Relaxed crystal structures

BeIn2S4 (I-42m), relaxed in HSE06:
{"group": "I-42m", "cell": {"a": 5.631, "c": 10.083}, "sites": [["Be", "2a", 0, 0, 0], ["In", "4d", 0, 0.5, 0.25], ["S", "8i", 0.2288, 0.2288, 0.1055]]}

MgIn2Te4 (I-42m), relaxed in HSE06:
{"group": "I-42m", "cell": {"a": 6.276, "c": 12.77}, "sites": [["Mg", "2a", 0, 0, 0], ["In", "4d", 0, 0.5, 0.25], ["Te", "8i", 0.2696, 0.2696, 0.1152]]}

SrAl2Te4 (I422), relaxed in HSE06:
{"group": "I422", "cell": {"a": 8.376, "c": 6.695}, "sites": [["Sr", "2a", 0, 0, 0], ["Al", "4c", 0, 0.5, 0], ["Te", "8j", 0.1709, 0.6709, 0.25]]}

MgIn2Se4 (R-3m), relaxed in HSE06:
{"group": "R-3m", "cell": {"a": 4.09, "c": 41.72}, "sites": [["Mg", "3a", 0, 0, 0], ["In", "6c", 0, 0, 0.2411], ["Se", "6c", 0, 0, 0.3011], ["Se", "6c", 0, 0, 0.121]]}

CaIn2Se4 (R-3m), relaxed in HSE06:
{"group": "R-3m", "cell": {"a": 4.203, "c": 42.184}, "sites": [["Ca", "3a", 0, 0, 0], ["In", "6c", 0, 0, 0.2371], ["Se", "6c", 0, 0, 0.296], ["Se", "6c", 0, 0, 0.1232]]}

MgAl2Se4 (R-3m), relaxed in HSE06:
{"group": "R-3m", "cell": {"a": 3.887, "c": 40.868}, "sites": [["Mg", "3a", 0, 0, 0], ["Al", "6c", 0, 0, 0.2423], ["Se", "6c", 0, 0, 0.2983], ["Se", "6c", 0, 0, 0.1168]]}

CaIn2S4 (R-3m), relaxed in HSE06:
{"group": "R-3m", "cell": {"a": 4.034, "c": 40.102}, "sites": [["Ca", "3a", 0, 0, 0], ["In", "6c", 0, 0, 0.2366], ["S", "6c", 0, 0, 0.2956], ["S", "6c", 0, 0, 0.1224]]}

MgIn2S4 (R-3m), relaxed in HSE06:
{"group": "R-3m", "cell": {"a": 3.913, "c": 39.824}, "sites": [["Mg", "3a", 0, 0, 0], ["In", "6c", 0, 0, 0.2413], ["S", "6c", 0, 0, 0.3009], ["S", "6c", 0, 0, 0.1198]]}

SrIn2S4 (R-3m), relaxed in HSE06:
{"group": "R-3m", "cell": {"a": 4.105, "c": 40.32}, "sites": [["Sr", "3a", 0, 0, 0], ["In", "6c", 0, 0, 0.2333], ["S", "6c", 0, 0, 0.2919], ["S", "6c", 0, 0, 0.1245]]}

CaIn2S4 (P-3m1), relaxed in HSE06:
{"group": "P-3m1", "cell": {"a": 4.031, "c": 13.378}, "sites": [["Ca", "1a", 0, 0, 0], ["In", "2d", "1/3", "2/3", 0.2902], ["S", "2d", "1/3", "2/3", 0.1132], ["S", "2d", "1/3", "2/3", 0.6327]]}
